Relaxed structures from a DFT study of interstitial H at the (101)[010] symmetric tilt grain boundary in θ-CuAl2

They can include metastable forms and reference structures, such as a clean host or a free molecule. Learned potentials proposed many of the starting structures, and made any amorphous part.

A periodic cell (Al112Cu56H), relaxed in r2SCAN with the first 28 atoms held:
169
Lattice="9.0021 -3.8423 0 6.0014 7.6847 0 0 0 26.5595" pbc="T T T"
Cu 6.043 -1.487 0
Al 4.078 0.1 0
Al 10.079 0.101 0
Al 1.006 0.968 0
Al 7.007 0.969 0
Cu 3.042 2.355 0
Cu 9.043 2.356 0
Al 7.079 3.943 0
Al 13.08 3.943 0
Al 4.006 4.811 0
Al 10.007 4.811 0
Cu 6.042 6.198 0
Al 8.067 -1.391 1.569
Al 5.066 2.451 1.569
Al 11.068 2.452 1.569
Al 8.067 6.294 1.569
Cu 8.968 -3.787 1.955
Cu 5.968 0.055 1.955
Cu 11.969 0.055 1.955
Cu 8.968 3.897 1.955
Cu 8.968 -3.787 24.604
Cu 5.968 0.055 24.604
Cu 11.969 0.055 24.604
Cu 8.968 3.897 24.604
Al 8.067 -1.391 24.991
Al 5.066 2.451 24.991
Al 11.068 2.452 24.991
Al 8.067 6.294 24.991
Al 2.098 1.588 2.367
Al 8.099 1.589 2.367
Al 5.1 5.431 2.367
Al 11.099 5.432 2.366
Al 3.965 0.08 3.506
Al 9.965 0.081 3.504
Al 6.965 3.922 3.506
Al 12.967 3.923 3.503
Cu 9 -2.254 3.812
Cu 5.998 1.588 3.811
Cu 12.001 1.588 3.811
Cu 8.999 5.43 3.812
Al 6.955 -0.759 4.172
Al 3.953 3.083 4.175
Al 9.957 3.083 4.173
Al 6.956 6.927 4.174
Al 2.042 1.585 5.368
Al 8.044 1.589 5.362
Al 5.046 5.43 5.364
Al 11.046 5.432 5.365
Cu 2.997 -0.762 5.699
Cu 9 -0.761 5.697
Cu 5.998 3.081 5.698
Cu 12.002 3.083 5.696
Al 8.05 -3.104 6.039
Al 5.045 0.739 6.037
Al 11.048 0.741 6.037
Al 8.048 4.58 6.04
Al 6.954 -0.756 7.231
Al 3.953 3.085 7.23
Al 9.959 3.085 7.231
Al 6.956 6.925 7.237
Cu 3.002 0.74 7.576
Cu 9.001 0.743 7.568
Cu 6.003 4.584 7.574
Cu 12.006 4.588 7.571
Al 3.956 -1.609 7.907
Al 9.954 -1.608 7.908
Al 6.956 2.236 7.907
Al 12.96 2.238 7.904
Al 8.045 -3.102 9.102
Al 5.05 0.743 9.093
Al 11.047 0.743 9.088
Al 8.047 4.585 9.104
Cu 6.002 -1.602 9.461
Cu 2.999 2.242 9.454
Cu 9.007 2.237 9.452
Cu 6.005 6.076 9.461
Al 2.038 -0.097 9.775
Al 8.035 -0.092 9.761
Al 5.043 3.737 9.768
Al 11.043 3.744 9.763
Al 3.908 -1.609 10.909
Al 9.899 -1.599 10.899
Al 6.918 2.242 10.911
Al 12.905 2.223 10.886
Cu 6.04 -0.064 11.326
Cu 3.027 3.778 11.315
Cu 9.044 3.763 11.312
Cu 6.016 7.601 11.33
Al 6.934 -2.424 11.696
Al 4.01 1.448 11.669
Al 9.927 1.365 11.695
Al 6.913 5.205 11.709
Al 2.007 -0.086 12.918
Cu 8.972 -2.35 13.268
Al 11.023 -1.01 13.278
Al 4.925 -0.898 13.285
Al 7.919 -0.108 13.278
Cu 5.974 1.491 13.287
Cu 11.928 1.453 13.278
Al 8.033 2.838 13.28
Al 13.804 3.016 13.264
Al 4.904 3.738 13.278
Al 10.926 3.729 13.281
Cu 8.965 5.298 13.266
H 7.419 6.926 14.568
Al 6.855 5.103 14.846
Al 6.952 -2.434 14.854
Al 3.958 1.381 14.87
Al 9.932 1.363 14.864
Cu 6.053 -0.064 15.239
Cu 3.041 3.768 15.241
Cu 9.048 3.795 15.239
Cu 6.055 7.602 15.219
Al 3.932 -1.597 15.68
Al 9.907 -1.592 15.662
Al 6.928 2.231 15.655
Al 12.934 2.217 15.652
Al 2.058 -0.097 16.847
Al 8.055 -0.086 16.8
Al 5.051 3.733 16.796
Al 11.073 3.74 16.778
Cu 6.033 -1.607 17.097
Cu 3.017 2.235 17.102
Cu 9.024 2.253 17.099
Cu 6.015 6.077 17.106
Al 8.07 -3.106 17.462
Al 5.067 0.743 17.473
Al 11.056 0.744 17.463
Al 8.059 4.605 17.456
Al 3.984 -1.602 18.666
Al 9.976 -1.6 18.657
Al 6.98 2.245 18.655
Al 12.975 2.236 18.655
Cu 9.018 0.749 18.988
Cu 3.025 0.751 19.005
Cu 6.015 4.581 18.988
Cu 12.022 4.586 18.989
Al 6.974 -0.754 19.327
Al 3.967 3.088 19.338
Al 9.978 3.09 19.322
Al 6.966 6.926 19.343
Al 8.056 -3.103 20.525
Al 5.06 0.738 20.527
Al 11.053 0.744 20.524
Al 8.058 4.581 20.523
Cu 3.009 -0.76 20.872
Cu 9.01 -0.76 20.864
Cu 6.013 3.083 20.867
Cu 12.013 3.081 20.864
Al 2.05 1.588 21.2
Al 8.051 1.584 21.195
Al 5.051 5.426 21.196
Al 11.053 5.425 21.198
Al 6.965 -0.758 22.387
Al 3.966 3.086 22.389
Al 9.966 3.085 22.386
Al 6.964 6.926 22.387
Cu 9.005 -2.254 22.75
Cu 6.005 1.588 22.75
Cu 12.005 1.588 22.75
Cu 9.007 5.429 22.751
Al 3.968 0.08 23.064
Al 9.969 0.08 23.059
Al 6.967 3.925 23.06
Al 12.97 3.922 23.058
Al 2.101 1.586 24.198
Al 8.103 1.585 24.196
Al 5.102 5.428 24.197
Al 11.105 5.426 24.196

A periodic cell (Al112Cu56H), relaxed in r2SCAN with the first 28 atoms held:
169
Lattice="9.0021 -3.8423 0 6.0014 7.6847 0 0 0 26.5595" pbc="T T T"
Cu 6.043 -1.487 0
Al 4.078 0.1 0
Al 10.079 0.101 0
Al 1.006 0.968 0
Al 7.007 0.969 0
Cu 3.042 2.355 0
Cu 9.043 2.356 0
Al 7.079 3.943 0
Al 13.08 3.943 0
Al 4.006 4.811 0
Al 10.007 4.811 0
Cu 6.042 6.198 0
Al 8.067 -1.391 1.569
Al 5.066 2.451 1.569
Al 11.068 2.452 1.569
Al 8.067 6.294 1.569
Cu 8.968 -3.787 1.955
Cu 5.968 0.055 1.955
Cu 11.969 0.055 1.955
Cu 8.968 3.897 1.955
Cu 8.968 -3.787 24.604
Cu 5.968 0.055 24.604
Cu 11.969 0.055 24.604
Cu 8.968 3.897 24.604
Al 8.067 -1.391 24.991
Al 5.066 2.451 24.991
Al 11.068 2.452 24.991
Al 8.067 6.294 24.991
Al 2.102 1.587 2.365
Al 8.104 1.588 2.366
Al 5.104 5.43 2.364
Al 11.104 5.43 2.365
Al 3.969 0.081 3.505
Al 9.972 0.081 3.505
Al 6.97 3.922 3.504
Al 12.972 3.923 3.503
Cu 9.007 -2.255 3.811
Cu 6.004 1.588 3.809
Cu 12.008 1.588 3.809
Cu 9.006 5.43 3.813
Al 6.964 -0.758 4.173
Al 3.963 3.084 4.174
Al 9.965 3.083 4.173
Al 6.965 6.928 4.174
Al 2.055 1.584 5.366
Al 8.055 1.585 5.362
Al 5.059 5.429 5.362
Al 11.057 5.428 5.365
Cu 3.013 -0.763 5.7
Cu 9.013 -0.763 5.696
Cu 6.011 3.08 5.695
Cu 12.014 3.081 5.695
Al 8.064 -3.106 6.037
Al 5.063 0.739 6.038
Al 11.064 0.737 6.034
Al 8.062 4.578 6.038
Al 6.967 -0.759 7.225
Al 3.97 3.086 7.233
Al 9.973 3.084 7.225
Al 6.976 6.93 7.234
Cu 3.026 0.742 7.574
Cu 9.024 0.739 7.568
Cu 6.021 4.584 7.569
Cu 12.025 4.587 7.572
Al 3.979 -1.605 7.913
Al 9.983 -1.607 7.905
Al 6.97 2.23 7.903
Al 12.986 2.241 7.897
Al 8.071 -3.097 9.099
Al 5.064 0.738 9.114
Al 11.082 0.743 9.09
Al 8.063 4.578 9.086
Cu 6.023 -1.609 9.469
Cu 3.025 2.235 9.466
Cu 9.025 2.232 9.451
Cu 6.039 6.084 9.454
Al 8.039 -0.115 9.747
Al 2.078 -0.107 9.767
Al 5.064 3.739 9.76
Al 11.058 3.738 9.751
Al 3.925 -1.639 10.919
Al 9.925 -1.614 10.895
Al 6.918 2.221 10.912
Al 12.965 2.237 10.865
Cu 6.05 -0.081 11.339
Cu 3.058 3.783 11.322
Cu 9.012 3.752 11.305
Cu 6.077 7.615 11.322
Al 9.808 1.212 11.631
Al 6.939 -2.489 11.72
Al 3.938 1.379 11.717
Al 6.949 5.216 11.71
H 10.854 2.524 12.553
Cu 8.989 -2.372 13.271
Al 10.996 -0.962 13.274
Al 4.97 -0.949 13.294
Al 1.952 -0.135 13.317
Al 7.908 -0.125 13.298
Cu 5.957 1.481 13.289
Cu 11.927 1.515 13.266
Al 8.012 2.831 13.289
Al 14.03 2.854 13.274
Al 4.902 3.742 13.302
Cu 8.986 5.269 13.278
Al 11.031 3.861 13.776
Al 7.047 -2.375 14.896
Al 3.932 1.401 14.858
Al 6.929 5.206 14.854
Al 9.857 1.298 14.959
Cu 3.018 3.803 15.237
Cu 6.055 7.616 15.241
Cu 6.026 -0.049 15.254
Cu 9.005 3.753 15.267
Al 12.906 2.269 15.643
Al 3.892 -1.595 15.669
Al 9.916 -1.595 15.653
Al 6.891 2.255 15.665
Al 2.038 -0.084 16.795
Al 8.035 -0.093 16.808
Al 5.026 3.765 16.781
Al 11.027 3.751 16.805
Cu 6.002 -1.59 17.109
Cu 8.987 2.247 17.144
Cu 3.001 2.252 17.101
Cu 6.001 6.091 17.101
Al 8.047 -3.095 17.47
Al 5.035 0.756 17.469
Al 11.045 0.754 17.485
Al 8.038 4.594 17.477
Al 3.958 -1.594 18.659
Al 9.961 -1.596 18.658
Al 6.949 2.243 18.667
Al 12.963 2.25 18.658
Cu 2.995 0.75 18.991
Cu 8.997 0.742 19.006
Cu 5.995 4.595 18.987
Cu 12.001 4.592 18.988
Al 6.951 -0.753 19.343
Al 3.956 3.092 19.325
Al 9.95 3.091 19.349
Al 6.956 6.935 19.33
Al 8.041 -3.1 20.526
Al 5.038 0.747 20.525
Al 11.045 0.741 20.527
Al 8.036 4.59 20.526
Cu 2.996 -0.755 20.867
Cu 8.998 -0.76 20.873
Cu 5.995 3.089 20.866
Cu 11.998 3.087 20.865
Al 2.04 1.59 21.199
Al 8.037 1.589 21.203
Al 5.039 5.434 21.196
Al 11.04 5.433 21.197
Al 6.954 -0.758 22.389
Al 3.954 3.085 22.386
Al 9.957 3.086 22.387
Al 6.957 6.926 22.388
Cu 11.997 1.589 22.75
Cu 8.998 -2.255 22.751
Cu 5.995 1.59 22.75
Cu 8.998 5.432 22.75
Al 3.961 0.081 23.062
Al 9.964 0.08 23.065
Al 6.963 3.923 23.061
Al 12.964 3.923 23.061
Al 2.097 1.586 24.197
Al 8.098 1.587 24.195
Al 5.097 5.429 24.195
Al 11.099 5.429 24.196

A periodic cell (Al112Cu56H), relaxed in r2SCAN with the first 28 atoms held:
169
Lattice="9.0021 -3.8423 0 6.0014 7.6847 0 0 0 26.5595" pbc="T T T"
Cu 6.043 -1.487 0
Al 4.078 0.1 0
Al 10.079 0.101 0
Al 1.006 0.968 0
Al 7.007 0.969 0
Cu 3.042 2.355 0
Cu 9.043 2.356 0
Al 7.079 3.943 0
Al 13.08 3.943 0
Al 4.006 4.811 0
Al 10.007 4.811 0
Cu 6.042 6.198 0
Al 8.067 -1.391 1.569
Al 5.066 2.451 1.569
Al 11.068 2.452 1.569
Al 8.067 6.294 1.569
Cu 8.968 -3.787 1.955
Cu 5.968 0.055 1.955
Cu 11.969 0.055 1.955
Cu 8.968 3.897 1.955
Cu 8.968 -3.787 24.604
Cu 5.968 0.055 24.604
Cu 11.969 0.055 24.604
Cu 8.968 3.897 24.604
Al 8.067 -1.391 24.991
Al 5.066 2.451 24.991
Al 11.068 2.452 24.991
Al 8.067 6.294 24.991
Al 2.102 1.587 2.365
Al 8.102 1.588 2.366
Al 5.103 5.43 2.367
Al 11.104 5.431 2.366
Al 3.969 0.08 3.505
Al 9.97 0.082 3.504
Al 6.97 3.923 3.508
Al 12.971 3.924 3.506
Cu 9.005 -2.255 3.812
Cu 6.004 1.588 3.813
Cu 12.006 1.589 3.81
Cu 9.006 5.431 3.809
Al 6.962 -0.758 4.173
Al 3.962 3.084 4.174
Al 9.964 3.085 4.173
Al 6.963 6.925 4.173
Al 2.053 1.585 5.363
Al 8.055 1.589 5.363
Al 5.053 5.428 5.366
Al 11.055 5.429 5.364
Cu 3.008 -0.764 5.698
Cu 9.009 -0.76 5.698
Cu 6.008 3.079 5.703
Cu 12.011 3.081 5.699
Al 8.058 -3.102 6.04
Al 5.059 0.736 6.038
Al 11.059 0.74 6.037
Al 8.059 4.579 6.036
Al 6.969 -0.757 7.236
Al 3.965 3.085 7.231
Al 9.969 3.088 7.234
Al 6.969 6.928 7.23
Cu 3.017 0.741 7.569
Cu 9.019 0.746 7.572
Cu 6.018 4.584 7.576
Cu 12.017 4.586 7.573
Al 3.972 -1.607 7.909
Al 9.976 -1.604 7.9
Al 6.973 2.235 7.909
Al 12.972 2.237 7.907
Al 8.065 -3.094 9.09
Al 5.063 0.739 9.102
Al 11.063 0.741 9.097
Al 8.07 4.584 9.101
Cu 6.022 -1.605 9.463
Cu 3.022 2.231 9.454
Cu 9.022 2.243 9.46
Cu 6.022 6.088 9.453
Al 2.058 -0.1 9.765
Al 8.051 -0.09 9.764
Al 5.059 3.743 9.769
Al 11.069 3.737 9.77
Al 3.932 -1.605 10.908
Al 9.917 -1.596 10.892
Al 6.937 2.237 10.905
Al 12.942 2.227 10.907
Cu 6.059 -0.068 11.325
Cu 3.025 3.759 11.31
Cu 9.087 3.764 11.331
Cu 6.052 7.64 11.307
Al 6.949 -2.46 11.703
Al 3.925 1.344 11.712
Al 9.947 1.364 11.709
Al 7.051 5.317 11.672
Al 5.113 3.733 12.793
Cu 8.966 -2.363 13.283
Al 5.026 -0.979 13.283
Al 10.996 -1.008 13.276
Al 1.927 -0.113 13.276
Al 7.936 -0.106 13.284
Cu 12.019 1.436 13.284
Cu 5.961 1.481 13.29
Al 8.006 2.877 13.279
Al 13.985 2.934 13.269
Al 10.962 3.712 13.309
Cu 9.002 5.321 13.285
H 4.189 4.473 14.352
Al 6.965 5.224 14.838
Al 6.949 -2.447 14.861
Al 3.924 1.343 14.857
Al 9.925 1.378 14.855
Cu 6.048 -0.055 15.244
Cu 9.052 3.778 15.239
Cu 6.038 7.608 15.239
Cu 2.989 3.775 15.276
Al 3.913 -1.586 15.647
Al 9.897 -1.6 15.655
Al 6.896 2.267 15.655
Al 12.887 2.311 15.717
Al 2.041 -0.094 16.791
Al 8.043 -0.08 16.792
Al 5.043 3.74 16.841
Al 11.013 3.783 16.813
Cu 6.012 -1.59 17.103
Cu 3.013 2.24 17.1
Cu 9 2.252 17.103
Cu 6.006 6.073 17.09
Al 8.05 -3.093 17.471
Al 5.052 0.747 17.475
Al 11.048 0.762 17.48
Al 8.052 4.596 17.465
Al 9.966 -1.598 18.649
Al 3.964 -1.596 18.656
Al 6.965 2.248 18.661
Al 12.973 2.248 18.671
Cu 3.002 0.746 18.987
Cu 9.005 0.749 18.987
Cu 6.012 4.596 19
Cu 12.008 4.595 18.994
Al 6.962 -0.749 19.331
Al 3.958 3.087 19.343
Al 9.96 3.091 19.336
Al 6.961 6.933 19.33
Al 8.047 -3.1 20.523
Al 5.044 0.745 20.525
Al 11.047 0.744 20.525
Al 8.049 4.585 20.526
Cu 3.001 -0.757 20.866
Cu 9.003 -0.758 20.862
Cu 6.003 3.085 20.871
Cu 12.002 3.087 20.868
Al 2.042 1.589 21.193
Al 8.044 1.588 21.196
Al 5.045 5.432 21.202
Al 11.043 5.433 21.197
Al 6.96 -0.757 22.387
Al 3.958 3.083 22.387
Al 9.96 3.085 22.387
Al 6.96 6.929 22.389
Cu 8.999 -2.253 22.749
Cu 6 1.588 22.752
Cu 12 1.589 22.75
Cu 8.999 5.431 22.751
Al 3.964 0.081 23.058
Al 9.967 0.079 23.058
Al 6.965 3.923 23.064
Al 12.966 3.924 23.061
Al 2.098 1.586 24.195
Al 8.101 1.586 24.196
Al 5.1 5.429 24.197
Al 11.101 5.429 24.195

A periodic cell (Al112Cu56H), relaxed in r2SCAN with the first 28 atoms held:
169
Lattice="9.0021 -3.8423 0 6.0014 7.6847 0 0 0 26.5595" pbc="T T T"
Cu 6.043 -1.487 0
Al 4.078 0.1 0
Al 10.079 0.101 0
Al 1.006 0.968 0
Al 7.007 0.969 0
Cu 3.042 2.355 0
Cu 9.043 2.356 0
Al 7.079 3.943 0
Al 13.08 3.943 0
Al 4.006 4.811 0
Al 10.007 4.811 0
Cu 6.042 6.198 0
Al 8.067 -1.391 1.569
Al 5.066 2.451 1.569
Al 11.068 2.452 1.569
Al 8.067 6.294 1.569
Cu 8.968 -3.787 1.955
Cu 5.968 0.055 1.955
Cu 11.969 0.055 1.955
Cu 8.968 3.897 1.955
Cu 8.968 -3.787 24.604
Cu 5.968 0.055 24.604
Cu 11.969 0.055 24.604
Cu 8.968 3.897 24.604
Al 8.067 -1.391 24.991
Al 5.066 2.451 24.991
Al 11.068 2.452 24.991
Al 8.067 6.294 24.991
Al 2.102 1.588 2.367
Al 8.103 1.588 2.367
Al 5.103 5.43 2.367
Al 11.105 5.43 2.366
Al 3.971 0.081 3.506
Al 9.971 0.083 3.507
Al 6.971 3.926 3.509
Al 12.971 3.924 3.507
Cu 9.005 -2.252 3.812
Cu 6.005 1.59 3.813
Cu 12.007 1.589 3.814
Cu 9.007 5.431 3.812
Al 6.962 -0.757 4.175
Al 3.963 3.086 4.173
Al 9.965 3.086 4.175
Al 6.963 6.926 4.176
Al 2.053 1.59 5.363
Al 8.053 1.592 5.368
Al 5.054 5.428 5.371
Al 11.057 5.427 5.367
Cu 3.01 -0.761 5.699
Cu 9.009 -0.758 5.701
Cu 6.008 3.084 5.702
Cu 12.016 3.08 5.704
Al 8.062 -3.101 6.037
Al 5.063 0.74 6.038
Al 11.06 0.741 6.042
Al 8.061 4.58 6.041
Al 6.97 -0.753 7.235
Al 3.965 3.088 7.241
Al 9.974 3.094 7.239
Al 6.962 6.926 7.227
Cu 3.027 0.754 7.561
Cu 9.021 0.756 7.573
Cu 6.019 4.583 7.583
Cu 12.032 4.584 7.577
Al 3.992 -1.605 7.902
Al 9.974 -1.6 7.909
Al 6.972 2.241 7.914
Al 12.977 2.234 7.921
Al 8.079 -3.106 9.118
Al 5.061 0.735 9.106
Al 11.058 0.744 9.105
Al 8.07 4.611 9.114
Cu 6.041 -1.61 9.47
Cu 3.005 2.225 9.481
Cu 9.019 2.259 9.466
Cu 6.023 6.076 9.479
Al 2.073 -0.112 9.714
Al 8.029 -0.06 9.751
Al 5.043 3.739 9.771
Al 11.07 3.743 9.78
Al 3.949 -1.619 10.89
Al 9.873 -1.54 10.895
Al 6.918 2.238 10.918
Al 12.93 2.23 10.918
Cu 6.051 -0.071 11.337
Cu 3.042 3.768 11.333
Cu 9.052 3.783 11.334
Cu 6.105 7.615 11.36
Al 6.957 -2.458 11.726
H 1.741 -0.177 11.663
Al 3.984 1.406 11.714
Al 9.942 1.372 11.708
Al 6.859 5.102 11.746
Cu 8.956 -2.354 13.312
Al 11.009 -1.002 13.287
Al 4.944 -0.939 13.283
Al 7.924 -0.115 13.323
Cu 5.978 1.475 13.294
Cu 11.954 1.465 13.286
Al 8.044 2.817 13.29
Al 13.953 2.898 13.292
Al 4.909 3.718 13.346
Al 10.933 3.728 13.306
Cu 8.95 5.293 13.293
Al 1.978 -0.108 13.555
Al 6.922 -2.467 14.861
Al 3.971 1.404 14.883
Al 9.942 1.368 14.871
Al 6.916 5.192 14.853
Cu 6.032 -0.076 15.247
Cu 3.025 3.775 15.253
Cu 9.034 3.767 15.256
Cu 6.021 7.611 15.254
Al 3.906 -1.611 15.656
Al 9.899 -1.596 15.664
Al 6.908 2.239 15.654
Al 12.909 2.233 15.659
Al 2.038 -0.098 16.788
Al 8.034 -0.094 16.798
Al 5.038 3.743 16.791
Al 11.044 3.742 16.793
Cu 6.004 -1.607 17.105
Cu 3.001 2.239 17.108
Cu 9.006 2.237 17.108
Cu 6.005 6.077 17.104
Al 8.043 -3.101 17.471
Al 5.046 0.741 17.469
Al 11.046 0.743 17.475
Al 8.043 4.584 17.465
Al 3.958 -1.608 18.657
Al 9.958 -1.605 18.658
Al 6.959 2.236 18.659
Al 12.962 2.239 18.659
Cu 3 0.739 18.986
Cu 9.001 0.742 18.992
Cu 6.001 4.581 18.987
Cu 12.002 4.583 18.99
Al 6.958 -0.759 19.332
Al 3.955 3.083 19.332
Al 9.959 3.083 19.334
Al 6.957 6.924 19.328
Al 8.046 -3.106 20.522
Al 5.043 0.739 20.522
Al 11.045 0.739 20.523
Al 8.044 4.58 20.522
Cu 2.999 -0.762 20.864
Cu 9 -0.763 20.866
Cu 5.997 3.081 20.865
Cu 12.002 3.082 20.867
Al 2.041 1.584 21.194
Al 8.041 1.584 21.198
Al 5.042 5.428 21.196
Al 11.044 5.428 21.197
Al 6.957 -0.761 22.387
Al 3.956 3.082 22.386
Al 9.958 3.084 22.387
Al 6.957 6.924 22.386
Cu 8.999 -2.257 22.749
Cu 5.997 1.586 22.75
Cu 8.998 5.429 22.749
Cu 11.999 1.587 22.75
Al 3.962 0.079 23.059
Al 9.964 0.078 23.06
Al 6.963 3.921 23.059
Al 12.965 3.922 23.06
Al 2.098 1.586 24.195
Al 8.099 1.586 24.195
Al 5.099 5.428 24.195
Al 11.1 5.429 24.195

A periodic cell (Al112Cu56H), relaxed in r2SCAN with the first 28 atoms held:
169
Lattice="9.0021 -3.8423 0 6.0014 7.6847 0 0 0 26.5595" pbc="T T T"
Cu 6.043 -1.487 0
Al 4.078 0.1 0
Al 10.079 0.101 0
Al 1.006 0.968 0
Al 7.007 0.969 0
Cu 3.042 2.355 0
Cu 9.043 2.356 0
Al 7.079 3.943 0
Al 13.08 3.943 0
Al 4.006 4.811 0
Al 10.007 4.811 0
Cu 6.042 6.198 0
Al 8.067 -1.391 1.569
Al 5.066 2.451 1.569
Al 11.068 2.452 1.569
Al 8.067 6.294 1.569
Cu 8.968 -3.787 1.955
Cu 5.968 0.055 1.955
Cu 11.969 0.055 1.955
Cu 8.968 3.897 1.955
Cu 8.968 -3.787 24.604
Cu 5.968 0.055 24.604
Cu 11.969 0.055 24.604
Cu 8.968 3.897 24.604
Al 8.067 -1.391 24.991
Al 5.066 2.451 24.991
Al 11.068 2.452 24.991
Al 8.067 6.294 24.991
Al 2.1 1.588 2.367
Al 8.102 1.588 2.367
Al 5.1 5.431 2.365
Al 11.101 5.431 2.366
Al 3.967 0.081 3.505
Al 9.969 0.081 3.505
Al 6.968 3.922 3.503
Al 12.969 3.924 3.504
Cu 9.002 -2.253 3.812
Cu 6.003 1.588 3.812
Cu 12.004 1.588 3.812
Cu 9.002 5.432 3.811
Al 6.959 -0.759 4.175
Al 3.959 3.083 4.173
Al 9.96 3.086 4.174
Al 6.959 6.928 4.174
Al 2.047 1.59 5.364
Al 8.051 1.589 5.367
Al 5.048 5.43 5.366
Al 11.049 5.43 5.368
Cu 3.004 -0.76 5.698
Cu 9.004 -0.759 5.699
Cu 6.006 3.081 5.697
Cu 12.006 3.084 5.696
Al 8.051 -3.101 6.039
Al 5.054 0.739 6.038
Al 11.055 0.74 6.04
Al 8.055 4.581 6.036
Al 6.961 -0.756 7.235
Al 3.966 3.088 7.233
Al 9.963 3.089 7.237
Al 6.963 6.932 7.231
Cu 3.009 0.747 7.569
Cu 9.012 0.749 7.575
Cu 6.016 4.587 7.57
Cu 12.009 4.585 7.577
Al 3.96 -1.604 7.91
Al 9.967 -1.601 7.908
Al 6.967 2.24 7.912
Al 12.973 2.242 7.9
Al 8.055 -3.085 9.099
Al 5.056 0.739 9.093
Al 11.071 0.743 9.075
Al 8.054 4.587 9.104
Cu 6.004 -1.604 9.468
Cu 3.015 2.246 9.456
Cu 9.014 2.247 9.47
Cu 6.007 6.091 9.453
Al 2.038 -0.077 9.764
Al 8.048 -0.099 9.759
Al 5.059 3.74 9.767
Al 11.045 3.752 9.779
Al 3.904 -1.589 10.899
Al 9.918 -1.574 10.918
Al 6.93 2.232 10.911
Al 12.936 2.242 10.899
Cu 6.06 -0.067 11.331
Cu 3.046 3.78 11.329
Cu 6.039 7.645 11.32
Cu 9.03 3.781 11.357
Al 10.096 1.518 11.636
Al 6.927 -2.472 11.709
Al 3.982 1.398 11.67
Al 6.976 5.329 11.662
Cu 8.982 -2.331 13.286
Al 11.129 -1.098 13.284
Al 4.966 -0.937 13.285
Al 7.763 -0.228 13.305
Al 1.916 -0.085 13.31
H 9.097 0.919 13.321
Cu 5.96 1.487 13.287
Cu 12 1.484 13.286
Al 13.974 2.942 13.283
Al 7.685 3.203 13.283
Al 4.922 3.756 13.309
Al 10.913 3.751 13.297
Cu 8.972 5.38 13.287
Al 6.922 -2.48 14.865
Al 3.972 1.388 14.903
Al 10.074 1.499 14.923
Al 6.963 5.314 14.91
Cu 6.051 -0.066 15.246
Cu 3.036 3.782 15.246
Cu 9.027 3.779 15.215
Cu 6.033 7.642 15.254
Al 9.918 -1.576 15.647
Al 3.902 -1.588 15.668
Al 6.924 2.238 15.656
Al 12.933 2.244 15.664
Al 2.037 -0.075 16.798
Al 8.047 -0.102 16.802
Al 5.056 3.742 16.795
Al 11.043 3.751 16.785
Cu 6.003 -1.604 17.103
Cu 3.012 2.248 17.114
Cu 9.011 2.246 17.095
Cu 6.005 6.093 17.117
Al 8.05 -3.086 17.471
Al 5.052 0.743 17.478
Al 11.065 0.745 17.491
Al 8.05 4.587 17.465
Al 3.961 -1.603 18.658
Al 9.969 -1.598 18.66
Al 6.968 2.244 18.654
Al 12.973 2.244 18.667
Cu 3.005 0.745 18.995
Cu 9.008 0.748 18.987
Cu 6.012 4.587 18.994
Cu 12.006 4.584 18.989
Al 6.961 -0.757 19.332
Al 3.968 3.087 19.334
Al 9.963 3.087 19.33
Al 6.964 6.931 19.336
Al 8.047 -3.1 20.524
Al 5.049 0.74 20.525
Al 11.05 0.742 20.523
Al 8.05 4.581 20.526
Cu 3.003 -0.76 20.867
Cu 9.004 -0.758 20.865
Cu 6.005 3.082 20.867
Cu 12.005 3.085 20.869
Al 2.044 1.588 21.2
Al 8.047 1.588 21.195
Al 5.045 5.428 21.198
Al 11.045 5.428 21.195
Al 6.96 -0.759 22.386
Al 3.961 3.083 22.389
Al 9.961 3.084 22.387
Al 6.96 6.926 22.387
Cu 6.002 1.587 22.75
Cu 12.002 1.587 22.75
Cu 9 -2.254 22.75
Cu 9.001 5.43 22.75
Al 3.966 0.08 23.06
Al 9.967 0.08 23.06
Al 6.965 3.922 23.062
Al 12.966 3.923 23.062
Al 2.1 1.586 24.196
Al 8.101 1.586 24.196
Al 5.101 5.427 24.196
Al 11.101 5.429 24.197
